Relaxed structures: Fm-3m Co2MnSi(111) on I41/a SrWO4(112)

4 cells of Co2MnSi(111) on 1 of SrWO4(112), with [1-21] along [11-1]; the film is strained by +3.3% and −3.0% in the plane and −0.1% along its normal. The learned potential PET-MAD placed the film on the substrate, for up to three pairs of terminations. DFT then relaxed up to 6 Å on each side of the interface, with the rest of the substrate held and the rest of the film rigid, and the same atoms of each slab alone.

The interface (32 Co, 16 Mn, 48 O, 16 Si, 12 Sr and 12 W atoms), relaxed in r2SCAN+rVV10:
136
Lattice="7.0481 0 0 0 7.6455 0 0 0 46.08" pbc="T T F"
O 0.412 5.952 6.861
O 4.269 6.237 7.737
O 2.086 0.454 7.948
O 4.717 1.527 8.173
W 3.707 0.066 8.533
W 0.207 5.671 8.541
Sr 3.834 3.918 8.614
Sr 0.127 1.768 8.656
O 6.275 4.153 8.686
O 1.817 5.256 9.236
O 6.576 7.141 9.363
O 2.302 2.357 10.013
O 3.682 7.384 10.309
O 6.411 2.35 10.953
O 4.212 4.211 11.079
O 6.829 5.242 11.527
W 2.287 1.934 11.749
Sr 2.279 5.761 11.737
W 5.805 3.809 11.78
Sr 5.789 7.618 11.76
O 1.265 0.487 11.97
O 3.897 1.601 12.445
O 1.638 3.361 12.603
O 4.396 6.084 13.231
O 5.758 3.473 13.527
O 1.468 6.196 14.154
O 6.26 0.35 14.303
O 1.848 1.449 14.743
W 0.828 0 14.985
Sr 4.352 1.911 14.985
Sr 0.828 3.823 14.985
W 4.352 5.734 14.985
O 3.332 4.285 15.227
O 5.968 5.384 15.666
O 3.711 7.183 15.815
O 6.47 2.261 16.443
O 0.783 7.295 16.738
O 3.542 2.373 17.366
O 1.285 4.173 17.515
O 3.922 5.272 17.954
Sr 2.901 0 18.196
W 6.425 1.911 18.196
W 2.901 3.823 18.196
Sr 6.425 5.734 18.196
O 5.405 0.462 18.438
O 0.994 1.561 18.878
O 5.785 3.361 19.027
O 1.495 6.084 19.654
O 2.857 3.473 19.95
O 5.626 6.202 20.577
O 3.393 0.409 20.748
O 6.006 1.469 21.187
W 5.001 0.011 21.412
Sr 1.495 1.962 21.449
Sr 4.933 3.785 21.399
W 1.421 5.768 21.404
O 0.41 4.305 21.649
O 3.057 5.42 22.018
O 0.825 7.278 22.154
O 3.469 2.231 23.184
O 4.967 7.3 23.157
O 0.588 2.445 23.775
O 5.456 4.41 23.758
O 1.027 5.466 24.109
W 0.014 4.018 24.412
Sr 0.036 0.145 24.504
Sr 3.479 5.766 24.496
W 3.488 1.959 24.983
O 2.534 0.387 25.14
O 5.287 1.765 25.205
O 2.637 3.581 25.304
O 6.779 4.048 26.185
Mn 5.707 1.715 27.125
Mn 2.405 7.613 27.14
Mn 2.582 3.806 27.194
Mn 5.844 5.806 27.171
Co 3.558 1.876 28.08
Co 0.091 3.733 28.053
Co 3.608 5.707 28.122
Co 0.078 7.63 28.067
Si 1.278 1.842 28.848
Si 1.285 5.733 28.793
Si 4.772 7.598 28.784
Si 4.716 3.788 28.869
Co 5.93 1.88 29.591
Co 2.399 3.787 29.613
Co 5.962 5.684 29.619
Co 2.437 7.607 29.619
Mn 0.102 3.776 30.424
Mn 0.103 7.61 30.439
Mn 3.63 1.872 30.452
Mn 3.638 5.695 30.462
Co 1.316 1.871 31.243
Co 4.843 3.782 31.244
Co 1.316 5.693 31.226
Co 4.843 7.605 31.229
Si 6.022 1.869 32.041
Si 6.028 5.695 32.043
Si 2.498 7.603 32.044
Si 2.494 3.785 32.052
Co 3.695 1.871 32.844
Co 0.171 3.782 32.844
Co 3.695 5.693 32.844
Co 0.171 7.605 32.844
Mn 1.345 1.871 33.647
Mn 4.869 3.782 33.647
Mn 1.345 5.693 33.647
Mn 4.869 7.605 33.647
Co 6.044 1.871 34.45
Co 2.52 3.782 34.45
Co 6.044 5.693 34.45
Co 2.52 7.605 34.45
Si 3.695 1.871 35.254
Si 0.171 3.782 35.254
Si 3.695 5.693 35.254
Si 0.171 7.605 35.254
Co 1.345 1.871 36.057
Co 4.869 3.782 36.057
Co 1.345 5.693 36.057
Co 4.869 7.605 36.057
Mn 6.044 1.871 36.86
Mn 2.52 3.782 36.86
Mn 6.044 5.693 36.86
Mn 2.52 7.605 36.86
Co 3.695 1.871 37.663
Co 0.171 3.782 37.663
Co 3.695 5.693 37.663
Co 0.171 7.605 37.663
Si 1.345 1.871 38.466
Si 4.869 3.782 38.466
Si 1.345 5.693 38.466
Si 4.869 7.605 38.466
Co 6.044 1.871 39.27
Co 2.52 3.782 39.27
Co 6.044 5.693 39.27
Co 2.52 7.605 39.27

The strained slab of Fm-3m Co2MnSi(111) alone (32 Co, 16 Mn and 16 Si atoms), relaxed in r2SCAN+rVV10:
64
Lattice="7.0481 0 0 0 7.6455 0 0 0 25.6" pbc="T T F"
Mn 5.783 1.72 6.652
Mn 2.259 3.631 6.652
Mn 5.783 5.543 6.652
Mn 2.259 7.454 6.652
Co 3.501 1.72 7.616
Co 7.025 3.632 7.616
Co 3.501 5.543 7.616
Co 7.025 7.454 7.616
Si 1.169 1.72 8.387
Si 4.693 3.632 8.387
Si 1.169 5.543 8.387
Si 4.693 7.454 8.387
Co 5.86 1.72 9.161
Co 2.336 3.632 9.161
Co 5.86 5.543 9.161
Co 2.336 7.454 9.161
Mn 3.543 1.72 9.994
Mn 0.018 3.632 9.994
Mn 3.543 5.543 9.994
Mn 0.018 7.455 9.994
Co 1.23 1.72 10.796
Co 4.754 3.632 10.796
Co 1.23 5.543 10.796
Co 4.754 7.455 10.796
Si 5.936 1.72 11.589
Si 2.412 3.632 11.589
Si 5.936 5.543 11.589
Si 2.412 7.454 11.589
Co 3.607 1.72 12.398
Co 0.084 3.632 12.398
Co 3.607 5.543 12.398
Co 0.084 7.455 12.398
Mn 1.258 1.72 13.202
Mn 4.782 3.632 13.202
Mn 1.258 5.543 13.202
Mn 4.782 7.455 13.202
Co 5.957 1.72 14.005
Co 2.433 3.632 14.005
Co 5.957 5.543 14.005
Co 2.433 7.455 14.005
Si 3.607 1.72 14.808
Si 0.084 3.632 14.808
Si 3.607 5.543 14.808
Si 0.084 7.455 14.808
Co 1.258 1.72 15.611
Co 4.782 3.632 15.611
Co 1.258 5.543 15.611
Co 4.782 7.455 15.611
Mn 5.957 1.72 16.414
Mn 2.433 3.632 16.414
Mn 5.957 5.543 16.414
Mn 2.433 7.455 16.414
Co 3.607 1.72 17.218
Co 0.084 3.632 17.218
Co 3.607 5.543 17.218
Co 0.084 7.455 17.218
Si 1.258 1.72 18.021
Si 4.782 3.632 18.021
Si 1.258 5.543 18.021
Si 4.782 7.455 18.021
Co 5.957 1.72 18.824
Co 2.433 3.632 18.824
Co 5.957 5.543 18.824
Co 2.433 7.455 18.824

The interface (32 Co, 16 Mn, 48 O, 16 Si, 12 Sr and 12 W atoms), relaxed in r2SCAN+rVV10:
136
Lattice="7.0481 0 0 0 7.6455 0 0 0 46.08" pbc="T T F"
O 0.412 5.952 6.87
O 4.269 6.237 7.745
O 2.086 0.454 7.957
O 4.717 1.527 8.182
W 3.707 0.066 8.542
W 0.207 5.671 8.55
Sr 3.834 3.918 8.623
Sr 0.127 1.768 8.665
O 6.275 4.153 8.694
O 1.817 5.256 9.244
O 6.576 7.141 9.371
O 2.302 2.357 10.021
O 3.682 7.384 10.318
O 6.411 2.35 10.961
O 4.212 4.211 11.088
O 6.829 5.242 11.536
Sr 2.279 5.761 11.746
W 2.287 1.934 11.757
W 5.805 3.809 11.789
Sr 5.789 7.618 11.769
O 1.265 0.487 11.979
O 3.897 1.601 12.454
O 1.638 3.361 12.612
O 4.396 6.084 13.24
O 5.758 3.473 13.536
O 1.468 6.196 14.163
O 6.26 0.35 14.312
O 1.848 1.449 14.752
W 0.828 0 14.993
Sr 4.352 1.911 14.993
Sr 0.828 3.823 14.993
W 4.352 5.734 14.993
O 3.332 4.285 15.236
O 5.968 5.384 15.675
O 3.711 7.183 15.824
O 6.47 2.261 16.451
O 0.783 7.295 16.747
O 3.542 2.373 17.375
O 1.285 4.173 17.524
O 3.922 5.272 17.963
Sr 2.901 0 18.205
W 6.425 1.911 18.205
W 2.901 3.823 18.205
Sr 6.425 5.734 18.205
O 5.405 0.462 18.447
O 0.994 1.561 18.887
O 5.785 3.361 19.035
O 1.495 6.084 19.663
O 2.857 3.473 19.959
O 5.632 6.214 20.599
O 3.39 0.392 20.738
O 5.998 1.469 21.182
W 4.992 0.016 21.429
Sr 1.476 1.946 21.418
Sr 4.944 3.809 21.381
W 1.446 5.772 21.421
O 0.434 4.303 21.678
O 3.091 5.446 22.027
O 0.831 7.276 22.165
O 3.533 2.203 23.03
O 4.962 7.333 23.187
O 5.471 4.37 23.744
O 0.667 2.422 23.779
O 1.117 5.446 24.085
W 0.064 4.015 24.359
Sr 0.065 0.123 24.545
Sr 3.554 5.75 24.557
W 3.55 1.925 24.807
O 2.574 0.391 25.132
O 5.272 1.724 25.293
O 2.835 3.509 25.354
O 6.913 3.971 26.125
Co 2.399 7.625 27.088
Co 5.857 1.715 27.179
Co 2.468 3.61 27.206
Co 6.019 5.581 27.224
Mn 0.118 3.627 28.007
Mn 3.645 5.62 27.991
Mn 0.111 7.492 28.02
Mn 3.642 1.748 28.086
Co 1.32 1.748 28.812
Co 4.843 3.681 28.798
Co 1.328 5.563 28.783
Co 4.854 7.481 28.8
Si 2.5 7.477 29.532
Si 6.027 1.753 29.562
Si 2.516 3.672 29.576
Si 6.038 5.578 29.572
Co 3.685 1.749 30.446
Co 0.163 3.66 30.39
Co 3.683 5.58 30.412
Co 0.166 7.49 30.425
Mn 1.366 1.751 31.203
Mn 4.891 3.667 31.194
Mn 1.368 5.575 31.19
Mn 4.895 7.484 31.197
Co 6.098 1.754 31.997
Co 2.571 3.664 32
Co 6.101 5.571 31.997
Co 2.574 7.483 31.995
Si 3.764 1.751 32.807
Si 0.24 3.662 32.807
Si 3.764 5.574 32.807
Si 0.24 7.485 32.807
Co 1.415 1.751 33.61
Co 4.939 3.662 33.61
Co 1.415 5.574 33.61
Co 4.939 7.485 33.61
Mn 6.114 1.751 34.413
Mn 2.59 3.662 34.413
Mn 6.114 5.574 34.413
Mn 2.59 7.485 34.413
Co 3.764 1.751 35.216
Co 0.24 3.662 35.216
Co 3.764 5.574 35.216
Co 0.24 7.485 35.216
Si 1.415 1.751 36.02
Si 4.939 3.662 36.02
Si 1.415 5.574 36.02
Si 4.939 7.485 36.02
Co 6.114 1.751 36.823
Co 2.59 3.662 36.823
Co 6.114 5.574 36.823
Co 2.59 7.485 36.823
Mn 3.764 1.751 37.626
Mn 0.24 3.662 37.626
Mn 3.764 5.574 37.626
Mn 0.24 7.485 37.626
Co 1.415 1.751 38.429
Co 4.939 3.662 38.429
Co 1.415 5.574 38.429
Co 4.939 7.485 38.429
Si 6.114 1.751 39.233
Si 2.59 3.662 39.233
Si 6.114 5.574 39.233
Si 2.59 7.485 39.233

The strained slab of Fm-3m Co2MnSi(111) alone (32 Co, 16 Mn and 16 Si atoms), relaxed in r2SCAN+rVV10:
64
Lattice="7.0481 0 0 0 7.6455 0 0 0 25.6" pbc="T T F"
Co 5.812 1.734 6.842
Co 2.288 3.645 6.842
Co 5.812 5.556 6.842
Co 2.288 7.468 6.842
Mn 3.508 1.734 7.615
Mn 7.032 3.645 7.615
Mn 3.508 5.556 7.615
Mn 7.032 7.468 7.615
Co 1.187 1.734 8.374
Co 4.711 3.645 8.374
Co 1.187 5.556 8.374
Co 4.711 7.468 8.374
Si 5.888 1.734 9.169
Si 2.364 3.645 9.169
Si 5.888 5.556 9.169
Si 2.364 7.468 9.169
Co 3.54 1.734 10.013
Co 0.016 3.645 10.013
Co 3.54 5.556 10.013
Co 0.016 7.468 10.013
Mn 1.221 1.734 10.783
Mn 4.745 3.645 10.783
Mn 1.221 5.556 10.783
Mn 4.745 7.468 10.783
Co 5.95 1.734 11.589
Co 2.426 3.645 11.589
Co 5.95 5.556 11.589
Co 2.426 7.468 11.589
Si 3.614 1.734 12.398
Si 0.09 3.645 12.398
Si 3.614 5.556 12.398
Si 0.09 7.468 12.398
Co 1.265 1.734 13.202
Co 4.789 3.645 13.202
Co 1.265 5.556 13.202
Co 4.789 7.468 13.202
Mn 5.963 1.734 14.005
Mn 2.439 3.645 14.005
Mn 5.963 5.556 14.005
Mn 2.439 7.468 14.005
Co 3.614 1.734 14.808
Co 0.09 3.645 14.808
Co 3.614 5.556 14.808
Co 0.09 7.468 14.808
Si 1.265 1.734 15.611
Si 4.789 3.645 15.611
Si 1.265 5.556 15.611
Si 4.789 7.468 15.611
Co 5.963 1.734 16.414
Co 2.439 3.645 16.414
Co 5.963 5.556 16.414
Co 2.439 7.468 16.414
Mn 3.614 1.734 17.218
Mn 0.09 3.645 17.218
Mn 3.614 5.556 17.218
Mn 0.09 7.468 17.218
Co 1.265 1.734 18.021
Co 4.789 3.645 18.021
Co 1.265 5.556 18.021
Co 4.789 7.468 18.021
Si 5.963 1.734 18.824
Si 2.439 3.645 18.824
Si 5.963 5.556 18.824
Si 2.439 7.468 18.824

The interface (32 Co, 16 Mn, 48 O, 16 Si, 12 Sr and 12 W atoms), relaxed in r2SCAN+rVV10:
136
Lattice="7.0481 0 0 0 7.6455 0 0 0 48" pbc="T T F"
O 0.412 5.952 7.414
O 4.269 6.237 8.29
O 2.086 0.454 8.502
O 4.717 1.527 8.726
W 3.707 0.066 9.086
W 0.207 5.671 9.094
Sr 0.127 1.768 9.209
Sr 3.834 3.918 9.167
O 6.275 4.153 9.239
O 1.817 5.256 9.789
O 6.576 7.141 9.916
O 2.302 2.357 10.566
O 3.682 7.384 10.862
O 6.411 2.35 11.506
O 4.212 4.211 11.632
O 6.829 5.242 12.081
W 2.287 1.934 12.302
W 5.805 3.809 12.333
Sr 2.279 5.761 12.291
Sr 5.789 7.618 12.313
O 1.265 0.487 12.524
O 3.897 1.601 12.998
O 1.638 3.361 13.157
O 4.396 6.084 13.784
O 5.758 3.473 14.08
O 1.468 6.196 14.708
O 6.26 0.35 14.857
O 1.848 1.449 15.296
W 0.828 0 15.538
Sr 4.352 1.911 15.538
Sr 0.828 3.823 15.538
W 4.352 5.734 15.538
O 3.332 4.285 15.78
O 5.968 5.384 16.219
O 3.711 7.183 16.368
O 6.47 2.261 16.996
O 0.783 7.295 17.292
O 3.542 2.373 17.919
O 1.285 4.173 18.068
O 3.922 5.272 18.508
Sr 2.901 0 18.75
W 6.425 1.911 18.75
W 2.901 3.823 18.75
Sr 6.425 5.734 18.75
O 5.405 0.462 18.992
O 0.994 1.561 19.431
O 5.785 3.361 19.58
O 1.495 6.084 20.208
O 2.857 3.473 20.503
O 5.625 6.216 21.153
O 3.346 0.295 21.288
O 5.98 1.444 21.723
Sr 1.452 1.919 21.926
W 4.964 0 21.996
Sr 4.971 3.84 21.957
W 1.458 5.767 21.968
O 0.43 4.331 22.244
O 3.052 5.385 22.679
O 0.827 7.21 22.808
O 3.584 2.218 23.293
O 4.957 7.263 23.744
O 0.633 2.423 24.265
O 5.468 4.355 24.5
O 0.985 5.354 24.988
W 3.57 1.908 25.065
W 0.014 3.866 25.114
Sr 0.07 0.145 25.194
Sr 3.45 5.729 25.226
O 2.566 0.444 25.391
O 5.237 1.697 25.624
O 2.874 3.356 25.802
O 6.95 3.531 26.875
Si 3.443 1.571 28.621
Si 0.039 3.457 28.573
Si 3.462 5.326 28.611
Si 0.041 7.26 28.589
Co 4.704 7.277 29.09
Co 1.178 1.543 29.297
Co 4.677 3.444 29.269
Co 1.191 5.359 29.312
Mn 5.904 1.532 29.905
Mn 2.363 3.448 29.912
Mn 5.903 5.368 29.895
Mn 2.408 7.277 29.894
Co 3.592 1.536 30.892
Co 0.06 3.453 30.883
Co 3.594 5.368 30.883
Co 0.085 7.273 30.879
Si 1.256 1.54 31.646
Si 4.782 3.454 31.633
Si 1.26 5.366 31.649
Si 4.792 7.275 31.601
Co 5.954 1.537 32.417
Co 2.436 3.454 32.417
Co 5.955 5.37 32.416
Co 2.444 7.277 32.417
Mn 3.643 1.542 33.258
Mn 0.115 3.455 33.25
Mn 3.643 5.367 33.255
Mn 0.12 7.277 33.252
Co 1.329 1.544 34.047
Co 4.853 3.455 34.047
Co 1.329 5.367 34.047
Co 4.853 7.278 34.047
Si 6.028 1.544 34.85
Si 2.504 3.455 34.85
Si 6.028 5.367 34.85
Si 2.504 7.278 34.85
Co 3.678 1.544 35.654
Co 0.154 3.455 35.654
Co 3.678 5.367 35.654
Co 0.154 7.278 35.654
Mn 1.329 1.544 36.457
Mn 4.853 3.455 36.457
Mn 1.329 5.367 36.457
Mn 4.853 7.278 36.457
Co 6.028 1.544 37.26
Co 2.504 3.455 37.26
Co 6.028 5.367 37.26
Co 2.504 7.278 37.26
Si 3.678 1.544 38.063
Si 0.154 3.455 38.063
Si 3.678 5.367 38.063
Si 0.154 7.278 38.063
Co 1.329 1.544 38.867
Co 4.853 3.455 38.867
Co 1.329 5.367 38.867
Co 4.853 7.278 38.867
Mn 6.028 1.544 39.67
Mn 2.504 3.455 39.67
Mn 6.028 5.367 39.67
Mn 2.504 7.278 39.67
Co 3.678 1.544 40.473
Co 0.154 3.455 40.473
Co 3.678 5.367 40.473
Co 0.154 7.278 40.473

The strained slab of Fm-3m Co2MnSi(111) alone (32 Co, 16 Mn and 16 Si atoms), relaxed in r2SCAN+rVV10:
64
Lattice="7.0481 0 0 0 7.6455 0 0 0 25.6" pbc="T T F"
Si 3.372 1.665 6.959
Si 6.896 3.576 6.959
Si 3.372 5.487 6.959
Si 6.896 7.399 6.959
Co 1.058 1.665 7.587
Co 4.582 3.576 7.587
Co 1.058 5.487 7.587
Co 4.582 7.399 7.587
Mn 5.795 1.665 8.252
Mn 2.271 3.576 8.252
Mn 5.795 5.487 8.252
Mn 2.271 7.399 8.252
Co 3.484 1.665 9.236
Co 7.008 3.576 9.236
Co 3.484 5.487 9.236
Co 7.008 7.399 9.236
Si 1.151 1.665 9.977
Si 4.675 3.576 9.977
Si 1.151 5.487 9.977
Si 4.675 7.399 9.977
Co 5.849 1.665 10.768
Co 2.325 3.576 10.768
Co 5.849 5.487 10.768
Co 2.325 7.399 10.768
Mn 3.53 1.665 11.606
Mn 0.006 3.576 11.606
Mn 3.53 5.487 11.606
Mn 0.006 7.399 11.606
Co 1.217 1.665 12.398
Co 4.741 3.576 12.398
Co 1.217 5.487 12.398
Co 4.741 7.399 12.398
Si 5.916 1.665 13.202
Si 2.392 3.576 13.202
Si 5.916 5.487 13.202
Si 2.392 7.399 13.202
Co 3.567 1.665 14.005
Co 0.043 3.576 14.005
Co 3.567 5.487 14.005
Co 0.043 7.399 14.005
Mn 1.217 1.665 14.808
Mn 4.741 3.576 14.808
Mn 1.217 5.487 14.808
Mn 4.741 7.399 14.808
Co 5.916 1.665 15.611
Co 2.392 3.576 15.611
Co 5.916 5.487 15.611
Co 2.392 7.399 15.611
Si 3.567 1.665 16.414
Si 0.043 3.576 16.414
Si 3.567 5.487 16.414
Si 0.043 7.399 16.414
Co 1.217 1.665 17.218
Co 4.741 3.576 17.218
Co 1.217 5.487 17.218
Co 4.741 7.399 17.218
Mn 5.916 1.665 18.021
Mn 2.392 3.576 18.021
Mn 5.916 5.487 18.021
Mn 2.392 7.399 18.021
Co 3.567 1.665 18.824
Co 0.043 3.576 18.824
Co 3.567 5.487 18.824
Co 0.043 7.399 18.824
